Relaxed surfaces of Zr3NiGe3 (C2/m)

Miller indices refer to the conventional cell with roughly a = 10.1 Å, b = 3.9 Å, c = 13.3 Å, beta = 109.9°. A slab's termination, or an adsorbate's site, needn't be the most stable one. Unless it was free, the lattice is the bulk crystal's, which may come from another functional.

A (001) slab (6 Ge, 2 Ni and 6 Zr atoms), relaxed in r2SCAN:
14
Lattice="3.9187 0 0 1.9593 4.9941 0 0 0 25.5747" pbc="T T F"
Ge 1.959 0.649 7.386
Zr 1.959 3.57 7.741
Zr 3.919 1.42 9.369
Ge 3.919 4.252 9.526
Zr 1.959 3.506 11.28
Ni 1.959 0.563 11.535
Ge 3.919 1.564 12.208
Ge 3.919 3.922 13.367
Ni 1.959 4.923 14.04
Zr 1.959 1.98 14.294
Ge 3.919 1.234 16.049
Zr 3.919 4.066 16.205
Zr 1.959 1.916 17.834
Ge 1.959 4.837 18.189

A (001) slab with O added as an adsorbate (12 Ge, 4 Ni, 1 O and 12 Zr atoms), relaxed in r2SCAN with the first 20 atoms held:
29
Lattice="1.9593 4.9941 0 -5.878 4.9941 0 0 0 25.5747" pbc="T T F"
Ge -3.919 5.643 6.136
Ge 0 5.643 6.136
Zr -1.959 3.57 6.491
Zr -3.919 8.564 6.491
Zr 0 1.42 8.119
Zr -1.959 6.414 8.119
Ge -3.919 4.252 8.276
Ge 0 4.252 8.276
Zr -1.959 3.506 10.03
Zr -3.919 8.5 10.03
Ni -3.919 5.557 10.285
Ni 0 5.557 10.285
Ge 0 1.564 10.958
Ge -1.959 6.558 10.958
Ge -3.919 3.922 12.117
Ge 0 3.922 12.117
Ni -1.959 4.923 12.79
Ni -3.919 9.917 12.79
Zr -1.959 1.98 13.044
Zr -3.919 6.974 13.044
Ge -1.97 6.076 14.711
Ge 0 1.253 14.819
Zr -3.977 4.045 15.022
Zr 0.06 4.063 14.964
Zr -2.072 2.043 16.577
Zr -3.805 6.961 16.625
O -2.001 7.881 16.835
Ge -1.815 4.834 16.923
Ge 1.841 5.006 16.987

A (001) slab with O added as an adsorbate (12 Ge, 4 Ni, 1 O and 12 Zr atoms), relaxed in r2SCAN with the first 20 atoms held:
29
Lattice="1.9593 4.9941 0 -5.878 4.9941 0 0 0 25.5747" pbc="T T F"
Ge -3.919 5.643 6.136
Ge 0 5.643 6.136
Zr -1.959 3.57 6.491
Zr -3.919 8.564 6.491
Zr 0 1.42 8.119
Zr -1.959 6.414 8.119
Ge -3.919 4.252 8.276
Ge 0 4.252 8.276
Zr -1.959 3.506 10.03
Zr -3.919 8.5 10.03
Ni -3.919 5.557 10.285
Ni 0 5.557 10.285
Ge 0 1.564 10.958
Ge -1.959 6.558 10.958
Ge -3.919 3.922 12.117
Ge 0 3.922 12.117
Ni -1.959 4.923 12.79
Ni -3.919 9.917 12.79
Zr -1.959 1.98 13.044
Zr -3.919 6.974 13.044
Ge -0.009 1.205 14.724
Zr -0.054 4.072 14.92
Ge -1.947 6.263 14.873
Zr -3.858 4.102 14.952
Zr -1.761 1.841 16.738
Zr -4.108 6.719 16.758
Ge -3.94 9.447 16.786
Ge -1.919 4.848 17.007
O -0.022 1.339 17.766

A (001) slab with O added as an adsorbate (12 Ge, 4 Ni, 1 O and 12 Zr atoms), relaxed in r2SCAN with the first 20 atoms held:
29
Lattice="1.9593 4.9941 0 -5.878 4.9941 0 0 0 25.5747" pbc="T T F"
Ge -3.919 5.643 6.136
Ge 0 5.643 6.136
Zr -1.959 3.57 6.491
Zr -3.919 8.564 6.491
Zr 0 1.42 8.119
Zr -1.959 6.414 8.119
Ge -3.919 4.252 8.276
Ge 0 4.252 8.276
Zr -1.959 3.506 10.03
Zr -3.919 8.5 10.03
Ni -3.919 5.557 10.285
Ni 0 5.557 10.285
Ge 0 1.564 10.958
Ge -1.959 6.558 10.958
Ge -3.919 3.922 12.117
Ge 0 3.922 12.117
Ni -1.959 4.923 12.79
Ni -3.919 9.917 12.79
Zr -1.959 1.98 13.044
Zr -3.919 6.974 13.044
Ge -1.971 6.202 14.734
Ge 0.015 1.281 14.883
Zr -4.004 4.082 14.91
Zr 0.109 4.097 14.949
Ge -1.976 4.37 16.666
Zr -0.253 6.716 16.816
Zr -3.676 6.874 16.79
Ge -3.879 9.875 17.015
O -1.992 6.673 17.85
